Relaxed structures from a DFT study of these cases:
- W on In's site with added H near the interface of amorphous Al2O3 on amorphous In3GaZn2O8
- W on In's site near the interface of amorphous Al2O3 on amorphous In3GaZn2O8

They can include metastable forms and reference structures, such as a clean host or a free molecule. Learned potentials proposed many of the starting structures, and made any amorphous part.

A periodic cell (Al52Ga10HIn29O158WZn20, charge +2), relaxed in HSE06:
271
Lattice="11 0 0 0 11 0 0 0 26.1985" pbc="T T T"
O 0.329 10.058 0.216
O 7.531 9.465 0.257
In 8.26 3.501 0.379
In 2.568 3.732 0.625
O 5.54 7.159 0.608
Zn 6.887 0.217 0.786
Zn 3.61 0.328 0.77
O 9.273 5.144 0.991
Ga 5.735 5.271 1.015
O 5.988 3.188 1.141
In 3.479 7.448 1.075
In 9.376 9.095 1.074
O 1.329 7.701 1.152
O 3.866 5.195 1.404
In 0.113 6.007 1.393
Zn 0.03 2.484 1.603
O 9.168 2.244 1.739
O 3.266 9.654 1.727
O 3.302 2.031 1.933
Zn 1.333 9.686 1.943
O 1.054 4.012 2.273
O 5.817 0.155 2.42
O 9.415 7.495 2.403
O 0.826 0.833 2.527
O 8.839 10.473 2.623
O 6.541 5.61 2.712
Zn 8.48 5.7 2.667
In 5.347 2.148 2.772
O 3.917 7.235 3.14
Ga 10.338 0.117 3.444
Ga 2.31 1.513 3.446
Zn 4.052 5.145 3.381
Zn 8.844 2.683 3.567
O 0.512 6.513 3.621
In 4.235 9.414 3.558
O 0.246 9.461 3.623
O 7.126 1.94 3.992
O 9.438 4.469 3.987
O 6.137 8.903 4.044
Ga 10.149 7.76 4.098
In 7.218 10.677 4.111
O 4.653 3.48 4.245
Zn 2.265 7.094 4.206
O 3.361 0.237 4.292
In 0.624 4.454 4.32
In 6.397 6.886 4.441
O 9.985 1.406 4.665
O 1.736 2.577 4.846
O 2.633 5.279 4.822
O 8.476 7.12 4.992
O 2.909 8.618 5.232
Zn 1.167 9.469 5.39
O 6.833 4.91 5.572
In 6.246 2.811 5.652
O 8.572 10.162 5.796
O 6.153 0.356 5.899
O 10.702 8.183 5.872
Zn 4.153 0.302 6.046
In 8.896 5.046 5.968
In 3.224 3.787 6.054
O 10.997 4.888 6.297
O 5.393 7.07 6.258
In 9.111 1.032 6.532
Zn 1.115 1.629 6.473
O 4.462 2.151 6.625
O 8.055 2.928 6.77
O 1.231 10.704 6.839
In 8.715 8.373 6.855
Zn 0.264 6.639 7.014
In 3.77 8.001 7.076
Zn 5.986 5.516 7.207
O 10.592 1.894 7.592
O 9.234 6.48 7.622
O 4.258 10.016 7.633
O 2.082 2.971 7.653
O 4.398 4.497 7.804
O 1.563 7.867 7.824
In 6.401 10.652 7.828
Ga 0.864 9.578 8.217
O 8.13 0.729 8.426
O 7.19 8.799 8.352
In 3.955 2.54 8.627
In 7.939 2.914 8.849
O 6.889 4.876 8.931
O 3.933 7.074 8.918
O 10.141 9.317 8.93
In 0.416 3.132 8.97
O 5.407 0.96 9.273
Zn 8.688 5.726 9.297
O 9.582 3.989 9.65
Zn 2.239 7.512 9.728
In 3.813 10.542 9.661
In 4.855 5.386 9.751
O 1.832 9.769 9.819
O 2.792 1.377 9.937
In 9.037 0.005 10.191
O 10.575 1.416 10.422
In 6.846 8.299 10.379
O 4.526 3.418 10.548
O 1.587 3.927 10.473
Ga 10.303 8.213 10.464
O 0.592 6.946 10.634
O 8.737 7.162 10.65
Zn 1.189 0.409 10.786
O 7.799 2.127 10.804
O 4.746 9.157 10.875
Zn 5.881 1.933 10.99
O 5.704 6.677 11.176
O 7.47 10.11 11.156
Ga 2.83 2.85 11.416
O 3.115 6.764 11.514
In 9.533 2.815 11.683
O 10.3 9.654 11.651
In 1.389 5.455 11.95
O 1.99 1.393 12.288
H 6.831 5.075 12.298
W 4.394 7.811 12.291
Zn 9.024 6.176 12.393
O 10.383 4.519 12.483
O 5.426 1.202 12.705
O 7.675 4.808 12.686
Zn 6.322 10.483 12.691
O 2.863 4.147 12.772
O 6.058 8.426 12.926
O 10.073 1.553 13.342
Ga 10.122 9.116 13.405
O 8.874 7.716 13.545
In 2.574 9.576 13.552
Ga 0.894 1.469 13.712
O 0.764 8.406 13.866
O 3.893 7.377 13.953
O 0.902 5.71 14.073
Ga 5.905 2.082 14.215
Al 10.88 4.308 14.216
O 5.666 3.916 14.263
Zn 3.837 4.528 14.32
Al 7.494 4.271 14.417
O 7.713 2.481 14.495
O 1.408 10.972 14.583
O 0.925 2.991 14.719
In 7.195 8.359 14.67
O 6.619 10.402 14.662
O 9.547 10.023 14.918
O 9.351 4.617 15.011
Al 0.764 7.128 15.052
In 9.136 1.127 15.251
O 7.271 5.783 15.431
O 3.096 9.314 15.639
O 5.289 1.53 15.905
O 4.08 5.763 15.935
O 10.241 7.269 15.959
Al 3.714 7.638 15.951
O 5.648 7.685 16.025
Al 8.96 6.037 16.079
O 2.007 6.884 16.214
Al 6.229 0.033 16.26
O 3.037 3.524 16.272
Al 1.9 10.497 16.276
Al 9.819 8.999 16.38
Al 1.247 2.677 16.519
Al 5.769 5.857 16.48
O 10.401 2.124 16.659
Al 2.414 5.186 16.721
O 8.13 8.427 16.657
O 7.87 0.414 16.827
O 2.061 1.15 16.858
Al 4.568 2.845 16.942
O 0.667 4.354 17.029
O 0.366 9.711 16.956
O 5.774 4.16 17.231
O 5.544 9.854 17.381
Al 9.796 3.577 17.476
Al 6.573 8.282 17.543
O 8.902 5.149 17.588
O 8.067 2.884 17.884
O 3.884 7.776 17.894
O 6.634 6.404 18.022
Al 7.274 4.445 18.175
O 2.647 10.269 18.169
Al 7.931 1.227 18.392
O 4.231 2.025 18.438
Al 4.145 9.433 18.374
O 2.57 5.322 18.467
Al 2.561 1.145 18.701
Al 0.881 9.636 18.689
O 1.446 2.598 18.778
Al 2.735 6.98 18.981
Al 1.132 4.395 19.119
O 6.483 0.613 19.195
O 10.235 3.506 19.23
O 1.359 8.021 19.184
O 6.832 8.563 19.28
O 10.179 9.115 19.26
O 9.37 0.888 19.369
O 0.053 5.776 19.457
O 0.846 0.229 19.552
Al 10.924 1.859 19.556
Al 7.224 6.829 19.743
O 7.512 4.77 19.913
Al 10.684 7.463 19.922
Al 5.082 1.568 19.972
Al 9.449 5.072 19.985
O 8.94 6.84 20.043
O 4.542 9.396 20.154
Al 6.384 10.023 20.331
Al 9.492 10.359 20.271
O 3.37 0.904 20.386
O 3.454 6.798 20.568
O 1.853 4.329 20.909
O 5.943 6.426 20.914
O 5.907 2.871 20.964
O 7.986 10.239 21.083
O 0.469 1.913 21.28
Al 4.832 7.797 21.326
O 5.569 0.405 21.406
Al 6.128 4.666 21.35
Al 0.967 0.203 21.478
Al 3.797 10.521 21.489
O 0.157 7.451 21.633
O 2.09 9.846 21.554
O 9.837 4.662 21.655
Al 2.948 5.52 21.663
O 10.429 10.411 21.735
O 6.167 8.838 21.976
Al 1.378 3.116 22.099
O 4.359 4.592 22.229
Al 6.498 1.723 22.298
Al 1.699 8.173 22.402
Al 0.109 5.778 22.545
O 3.618 8.288 22.594
O 8.16 2.297 22.689
Al 7.563 9.599 22.671
O 7.179 4.859 22.846
O 1.885 6.322 22.813
O 2.755 2.418 23.016
Al 8.81 4.088 22.981
O 0.638 4.063 23.335
O 3.967 10.932 23.298
O 1.004 0.421 23.442
Al 10.449 10.009 23.436
Al 4.133 3.403 23.521
O 8.975 8.91 23.479
O 7.037 0.096 23.585
O 5.578 2.394 23.689
O 9.828 5.901 23.794
Al 2.634 0.865 23.893
O 0.732 8.812 23.869
O 4.996 6.452 24.091
Al 8.505 1.474 24.249
Al 6.538 5.768 24.242
Al 4.118 7.91 24.22
Al 5.402 10.806 24.334
Al 9.231 7.389 24.424
O 9.819 0.323 24.568
O 9.329 3.361 24.6
O 7.535 7.121 24.846
O 5.356 9.106 24.817
Al 0.053 3.851 24.957
O 4.001 3.38 25.302
O 2.788 8.04 25.35
Al 0.51 0.605 25.371
O 2.327 0.621 25.569
Al 5.675 2.576 25.587
O 6.583 4.611 25.582
Al 0.989 8.405 25.626
O 7.443 1.784 25.651
O 5.172 0.757 25.82
O 10.236 7.774 25.814
Al 6.513 8.207 25.817
O 0.435 2.332 25.86
O 1.023 4.931 25.964

A periodic cell (Al52Ga10HIn29O158WZn20, charge +3, net moment 1 μB), relaxed in HSE06:
271
Lattice="11 0 0 0 11 0 0 0 26.1985" pbc="T T T"
O 0.278 10.053 0.212
O 7.492 9.468 0.257
In 8.229 3.514 0.417
O 5.525 7.171 0.643
In 2.556 3.761 0.685
Zn 6.873 0.214 0.834
Zn 3.551 0.356 0.759
O 9.177 5.182 1.071
Ga 5.723 5.295 1.078
In 3.438 7.456 1.067
O 1.275 7.702 1.148
In 9.33 9.078 1.089
O 5.978 3.192 1.195
O 3.851 5.22 1.433
In 0.046 6.008 1.416
Zn 0.034 2.432 1.617
O 9.166 2.258 1.75
O 3.236 9.683 1.723
Zn 1.3 9.687 1.938
O 3.299 2.031 1.958
O 1.017 3.981 2.301
O 5.828 0.108 2.504
O 0.846 0.78 2.548
O 9.374 7.512 2.46
O 8.802 10.498 2.597
In 5.339 2.132 2.836
Zn 8.4 5.748 2.754
O 6.451 5.653 2.865
O 3.886 7.289 3.123
Ga 10.297 0.112 3.446
Zn 4.16 5.228 3.418
Ga 2.321 1.482 3.472
In 4.288 9.461 3.508
Zn 8.836 2.723 3.567
O 0.49 6.497 3.632
O 0.195 9.445 3.64
O 7.129 1.961 4.033
O 9.385 4.509 4.071
Ga 10.159 7.756 4.145
Zn 2.253 7.095 4.173
In 7.242 10.657 4.192
O 3.49 0.313 4.338
O 4.719 3.54 4.274
In 0.613 4.438 4.334
O 6.094 8.891 4.285
O 10.039 1.476 4.605
In 6.415 6.888 4.73
O 2.643 5.291 4.823
O 1.756 2.54 4.885
O 8.53 7.134 5.108
O 2.894 8.674 5.145
Zn 1.158 9.518 5.337
In 6.346 2.903 5.703
O 8.793 10.152 5.659
O 6.808 5.021 5.942
O 6.295 0.39 6.026
In 3.212 3.754 5.999
O 10.853 8.123 5.953
Zn 4.327 0.442 6.086
In 8.952 5.026 6.089
O 0.082 4.821 6.348
In 9.224 1.044 6.466
Zn 1.28 1.549 6.555
O 5.327 7.079 6.586
O 4.559 2.325 6.661
O 8.212 2.951 6.772
In 8.869 8.424 6.905
O 1.437 10.608 6.867
In 3.779 8.278 6.959
Zn 0.378 6.572 7.05
O 10.738 1.731 7.639
O 2.197 2.909 7.731
Zn 5.966 5.597 7.658
O 9.37 6.462 7.717
O 4.355 10.116 7.778
O 4.196 4.706 7.947
O 1.877 7.741 7.969
In 6.485 10.745 8.014
Ga 1.002 9.499 8.215
O 7.346 8.818 8.306
O 8.396 0.577 8.375
H 3.559 5.235 8.433
In 4.092 2.611 8.732
O 6.023 1.754 8.878
In 7.908 2.72 8.852
O 10.263 9.207 8.854
In 0.469 3.078 8.999
O 6.93 4.791 9.259
Zn 8.801 5.6 9.322
O 9.585 3.841 9.688
O 1.871 9.673 9.881
In 4 10.139 9.939
O 3.273 1.122 9.971
Zn 1.905 7.611 9.953
In 9.386 0.098 10.096
O 4.755 7.998 10.26
In 6.846 8.42 10.299
O 6.088 10.41 10.303
Ga 10.047 8.085 10.364
O 10.884 1.459 10.48
O 1.785 3.772 10.475
Zn 1.531 0.514 10.641
O 0.282 6.789 10.65
O 8.487 7.075 10.647
O 4.72 3.159 10.783
Zn 6.089 1.359 10.877
O 8.06 1.728 10.856
In 6.203 4.459 11.225
O 2.816 6.837 11.447
O 9.784 9.543 11.54
Ga 3.038 2.773 11.565
In 9.542 2.811 11.791
In 1.37 5.277 11.946
W 4.387 7.502 12.139
O 3.767 9.562 12.112
O 5.32 6.011 12.213
O 2.172 1.278 12.335
Zn 9.104 5.986 12.428
O 7.85 4.453 12.48
O 6.16 8.45 12.492
O 10.514 4.439 12.595
O 5.469 1.196 12.72
O 2.918 4.117 12.815
Zn 5.54 10.324 12.897
O 10.067 1.353 13.272
Ga 9.963 9.059 13.335
O 8.822 7.58 13.511
Ga 0.879 1.419 13.597
In 2.435 9.605 13.645
O 0.684 8.427 13.697
O 3.784 7.637 13.844
O 1.007 5.746 14.043
O 5.727 3.88 14.101
Ga 5.973 2.06 14.215
Al 7.559 4.253 14.289
Zn 3.889 4.457 14.345
O 7.761 2.461 14.541
Al 0.011 4.374 14.508
In 7.066 8.227 14.488
O 0.939 2.884 14.623
O 1.287 10.975 14.626
O 6.388 10.211 14.665
O 9.313 4.717 14.917
O 9.443 9.956 14.863
Al 0.752 7.173 14.962
In 9.173 1.074 15.21
O 7.189 5.803 15.274
O 3.08 9.405 15.632
O 4.021 5.802 15.82
O 5.28 1.51 15.883
O 10.25 7.282 15.881
Al 3.677 7.694 15.916
Al 8.866 6.133 16.003
O 5.584 7.684 15.951
O 3.033 3.537 16.224
O 1.987 7.003 16.151
Al 6.166 10.974 16.234
Al 9.758 8.965 16.332
Al 1.838 10.534 16.312
Al 1.231 2.708 16.429
Al 5.716 5.849 16.379
O 0.626 4.47 16.477
O 10.355 2.173 16.617
Al 2.337 5.239 16.578
O 8.098 8.251 16.568
O 7.831 0.35 16.77
O 2.019 1.187 16.861
Al 4.527 2.822 16.916
O 0.284 9.734 16.939
O 5.711 4.164 17.132
Al 9.599 3.537 17.43
O 5.497 9.819 17.373
O 8.793 5.138 17.471
Al 6.53 8.249 17.485
O 7.938 2.861 17.855
O 3.833 7.775 17.857
O 6.548 6.384 17.959
Al 7.179 4.465 18.125
O 2.59 10.272 18.144
Al 7.855 1.189 18.34
O 4.181 2.047 18.431
O 2.422 5.338 18.351
Al 4.089 9.428 18.359
Al 2.498 1.184 18.69
O 1.371 2.698 18.684
Al 0.815 9.652 18.675
Al 2.666 6.978 18.927
O 10.143 3.527 19.144
O 1.295 8.025 19.146
O 6.415 0.596 19.157
Al 1.149 4.421 19.247
O 6.79 8.546 19.231
O 9.311 0.896 19.317
O 10.131 9.135 19.264
O 0.812 0.286 19.493
Al 10.856 1.891 19.497
O 0.016 5.76 19.462
Al 7.166 6.813 19.703
O 7.454 4.782 19.864
Al 10.631 7.468 19.902
Al 5.04 1.579 19.967
Al 9.389 5.066 19.967
O 8.893 6.831 19.978
O 4.483 9.397 20.131
Al 6.33 10.01 20.299
Al 9.428 10.382 20.256
O 3.305 0.933 20.374
O 3.393 6.775 20.517
O 1.857 4.327 20.933
O 5.885 6.421 20.884
O 5.864 2.874 20.971
O 7.925 10.249 21.06
O 0.44 1.962 21.215
Al 4.774 7.8 21.286
O 5.513 0.411 21.378
Al 6.074 4.669 21.362
Al 0.929 0.242 21.453
O 2.041 9.862 21.523
Al 3.753 10.543 21.472
O 9.793 4.66 21.633
O 0.095 7.466 21.614
Al 2.922 5.552 21.694
O 10.383 10.457 21.704
O 6.112 8.836 21.934
Al 1.336 3.117 22.125
Al 6.455 1.716 22.321
O 4.322 4.61 22.256
Al 1.637 8.196 22.389
Al 0.043 5.797 22.537
O 3.561 8.262 22.568
O 8.115 2.326 22.707
Al 7.491 9.614 22.653
O 1.814 6.338 22.804
O 7.125 4.881 22.854
O 2.72 2.444 23.034
Al 8.772 4.138 23
O 0.578 4.075 23.34
O 3.928 10.935 23.288
O 0.967 0.467 23.39
O 8.915 8.927 23.449
Al 10.384 10.027 23.403
O 6.961 0.108 23.559
Al 4.099 3.421 23.558
O 5.534 2.401 23.712
O 9.73 5.916 23.75
Al 2.594 0.873 23.878
O 0.676 8.844 23.854
O 4.93 6.45 24.125
Al 4.064 7.918 24.21
Al 8.495 1.534 24.27
Al 6.477 5.77 24.267
Al 9.164 7.408 24.408
Al 5.353 10.82 24.352
O 9.783 0.338 24.544
O 9.296 3.38 24.62
O 7.476 7.136 24.838
O 5.305 9.111 24.812
Al 0.036 3.818 24.976
O 3.964 3.381 25.34
O 2.732 8.048 25.341
Al 0.467 0.588 25.361
O 2.28 0.589 25.542
Al 5.648 2.588 25.625
O 6.541 4.621 25.618
Al 0.932 8.412 25.62
O 7.417 1.796 25.67
O 10.18 7.771 25.797
Al 6.464 8.218 25.82
O 5.147 0.761 25.853
O 0.395 2.302 25.864
O 0.967 4.91 26

A periodic cell (Al52Ga10HIn29O158WZn20, charge +1, net moment 1 μB), relaxed in HSE06:
271
Lattice="11 0 0 0 11 0 0 0 26.1985" pbc="T T T"
O 0.335 10.059 0.215
O 7.532 9.464 0.254
In 8.26 3.504 0.378
In 2.567 3.734 0.63
O 5.542 7.155 0.608
Zn 6.9 0.217 0.804
Zn 3.61 0.333 0.778
O 9.269 5.151 0.993
Ga 5.733 5.266 1.025
O 5.981 3.185 1.144
In 3.48 7.45 1.08
In 9.374 9.095 1.085
O 1.327 7.699 1.152
O 3.863 5.197 1.404
In 0.113 6.002 1.409
Zn 0.031 2.482 1.609
O 9.167 2.255 1.741
O 3.263 9.659 1.731
O 3.294 2.04 1.928
Zn 1.33 9.689 1.951
O 1.046 4.015 2.28
O 5.819 0.164 2.421
O 9.403 7.496 2.409
O 0.828 0.834 2.534
O 8.829 10.492 2.606
O 6.538 5.61 2.717
Zn 8.475 5.7 2.675
In 5.338 2.152 2.786
O 3.906 7.237 3.138
Ga 10.328 0.122 3.445
Zn 4.048 5.158 3.392
Ga 2.311 1.527 3.453
Zn 8.837 2.696 3.571
O 0.502 6.513 3.618
In 4.233 9.423 3.566
O 0.227 9.463 3.615
O 7.119 1.956 3.995
O 9.424 4.481 4.002
O 6.139 8.907 4.031
Ga 10.132 7.753 4.111
In 7.216 10.683 4.127
O 4.65 3.497 4.241
Zn 2.254 7.098 4.21
O 3.406 0.28 4.282
In 0.614 4.455 4.336
In 6.4 6.889 4.46
O 9.978 1.42 4.653
O 2.621 5.285 4.828
O 1.736 2.587 4.851
O 8.472 7.128 5.003
O 2.89 8.647 5.199
Zn 1.139 9.469 5.389
O 6.812 4.944 5.62
In 6.258 2.857 5.653
O 8.606 10.166 5.772
O 6.178 0.367 5.914
O 10.703 8.173 5.872
Zn 4.179 0.353 6.049
In 8.884 5.055 5.998
In 3.218 3.818 6.089
O 5.344 7.068 6.226
O 10.992 4.895 6.306
In 9.104 1.047 6.528
Zn 1.128 1.62 6.478
O 4.493 2.201 6.637
O 8.077 2.957 6.756
O 1.226 10.699 6.83
In 8.73 8.399 6.89
Zn 0.263 6.638 7.045
In 3.759 8.054 7.052
Zn 5.925 5.558 7.27
O 10.598 1.889 7.579
O 9.236 6.492 7.636
O 4.248 10.066 7.615
O 2.082 2.95 7.653
O 1.567 7.868 7.822
O 4.329 4.536 7.862
In 6.394 10.665 7.856
Ga 0.868 9.575 8.214
O 8.123 0.763 8.41
O 7.196 8.815 8.364
In 3.956 2.551 8.652
In 7.907 2.95 8.847
O 6.862 4.877 8.932
O 3.996 7.164 8.864
O 10.132 9.326 8.901
In 0.405 3.123 8.969
O 5.409 0.977 9.28
Zn 8.642 5.74 9.307
O 9.574 4.002 9.634
In 3.823 10.53 9.677
In 4.696 5.442 9.842
Zn 2.287 7.554 9.757
O 1.828 9.765 9.812
O 2.794 1.356 9.935
In 9.031 0.034 10.178
O 10.58 1.423 10.41
Ga 10.294 8.228 10.447
In 6.839 8.33 10.43
O 1.584 3.903 10.463
O 4.509 3.409 10.575
O 0.583 6.977 10.624
O 8.729 7.184 10.648
Zn 1.188 0.399 10.791
O 7.8 2.15 10.801
O 4.754 9.107 10.82
Zn 5.886 1.952 11.001
O 7.456 10.179 11.122
O 5.769 6.628 11.226
O 3.177 6.532 11.29
Ga 2.824 2.843 11.431
O 10.297 9.67 11.638
In 9.54 2.828 11.67
In 1.417 5.473 11.91
O 1.969 1.396 12.283
H 6.868 5.132 12.262
W 4.423 7.721 12.263
Zn 9.055 6.192 12.384
O 10.402 4.523 12.461
O 5.41 1.23 12.713
O 7.694 4.829 12.669
Zn 6.27 10.499 12.687
O 2.826 4.118 12.802
O 6.104 8.537 12.879
O 10.075 1.571 13.345
Ga 10.137 9.12 13.391
In 2.617 9.552 13.493
O 8.893 7.719 13.553
Ga 0.899 1.462 13.724
O 3.903 7.181 13.891
O 0.765 8.409 13.877
O 0.909 5.713 14.055
Ga 5.888 2.109 14.222
O 5.677 3.951 14.248
Al 10.901 4.304 14.187
Zn 3.919 4.735 14.179
Al 7.508 4.283 14.392
O 7.702 2.495 14.502
In 7.178 8.395 14.626
O 1.434 10.956 14.562
O 0.917 2.983 14.74
O 6.641 10.452 14.678
O 9.558 10.034 14.905
O 9.37 4.618 14.989
Al 0.77 7.12 15.044
In 9.123 1.129 15.241
O 7.282 5.767 15.437
O 3.096 9.263 15.624
O 5.287 1.548 15.916
Al 3.714 7.601 15.949
O 4.088 5.73 15.96
O 10.25 7.258 15.965
O 5.645 7.671 16.008
Al 8.971 6.025 16.064
O 2.01 6.848 16.211
Al 1.901 10.465 16.24
Al 6.232 0.051 16.268
Al 9.82 8.991 16.348
O 3.002 3.489 16.352
Al 1.253 2.658 16.531
Al 5.783 5.842 16.477
O 8.127 8.433 16.628
O 10.395 2.104 16.672
Al 2.424 5.156 16.725
O 7.875 0.417 16.841
O 2.042 1.11 16.865
O 0.369 9.688 16.947
Al 4.555 2.847 16.955
O 0.648 4.332 17.07
O 5.774 4.151 17.249
O 5.545 9.851 17.375
Al 9.81 3.571 17.478
Al 6.58 8.28 17.518
O 8.908 5.14 17.582
O 8.075 2.879 17.901
O 3.89 7.757 17.897
O 6.644 6.402 18.015
Al 7.283 4.437 18.171
O 2.651 10.245 18.177
Al 7.939 1.223 18.4
O 4.233 1.998 18.444
Al 4.151 9.415 18.366
O 2.565 5.312 18.475
Al 2.56 1.12 18.694
Al 0.883 9.621 18.676
O 1.448 2.575 18.792
Al 2.734 6.968 18.978
Al 1.122 4.38 19.103
O 6.491 0.604 19.205
O 10.236 3.495 19.243
O 1.358 8.007 19.184
O 6.838 8.561 19.266
O 10.182 9.104 19.266
O 9.372 0.88 19.384
O 0.051 5.765 19.469
O 0.844 0.208 19.557
Al 10.928 1.846 19.558
Al 7.225 6.828 19.73
O 7.512 4.762 19.914
Al 10.685 7.453 19.922
Al 5.08 1.553 19.973
Al 9.448 5.063 19.989
O 8.939 6.832 20.048
O 4.549 9.384 20.155
Al 6.391 10.014 20.324
Al 9.498 10.347 20.274
O 3.367 0.887 20.395
O 3.452 6.792 20.57
O 1.85 4.318 20.911
O 5.944 6.42 20.906
O 5.904 2.861 20.965
O 7.99 10.225 21.086
O 0.47 1.898 21.286
Al 6.131 4.661 21.342
Al 4.833 7.789 21.322
O 5.572 0.393 21.412
Al 0.973 0.189 21.471
Al 3.8 10.505 21.492
O 0.158 7.442 21.636
O 2.093 9.831 21.562
O 9.83 4.657 21.665
Al 2.945 5.51 21.658
O 10.433 10.401 21.74
O 6.171 8.824 21.978
Al 1.379 3.106 22.099
O 4.36 4.586 22.227
Al 6.492 1.716 22.297
Al 1.7 8.161 22.405
Al 0.111 5.77 22.547
O 3.623 8.28 22.596
O 8.156 2.284 22.692
Al 7.565 9.589 22.672
O 7.177 4.851 22.846
O 1.888 6.312 22.814
O 2.757 2.411 23.017
Al 8.802 4.068 22.979
O 0.64 4.052 23.337
O 3.97 10.923 23.303
O 1.006 0.408 23.45
Al 10.456 10.004 23.441
Al 4.134 3.399 23.521
O 8.979 8.906 23.482
O 7.04 0.086 23.592
O 5.578 2.387 23.692
O 9.845 5.904 23.806
Al 2.636 0.858 23.895
O 0.733 8.8 23.873
O 4.997 6.443 24.093
Al 6.54 5.761 24.244
Al 4.121 7.901 24.223
Al 8.493 1.454 24.252
Al 5.403 10.799 24.341
Al 9.236 7.387 24.43
O 9.818 0.318 24.57
O 9.324 3.362 24.6
O 7.538 7.117 24.845
O 5.359 9.098 24.818
Al 0.049 3.854 24.958
O 4.001 3.38 25.301
Al 0.512 0.606 25.373
O 2.79 8.037 25.352
O 2.329 0.63 25.572
Al 5.671 2.571 25.593
O 6.585 4.608 25.586
Al 0.989 8.403 25.632
O 7.442 1.781 25.656
O 5.171 0.753 25.823
O 10.232 7.782 25.822
Al 6.516 8.202 25.82
O 0.426 2.332 25.861
O 1.021 4.929 25.968
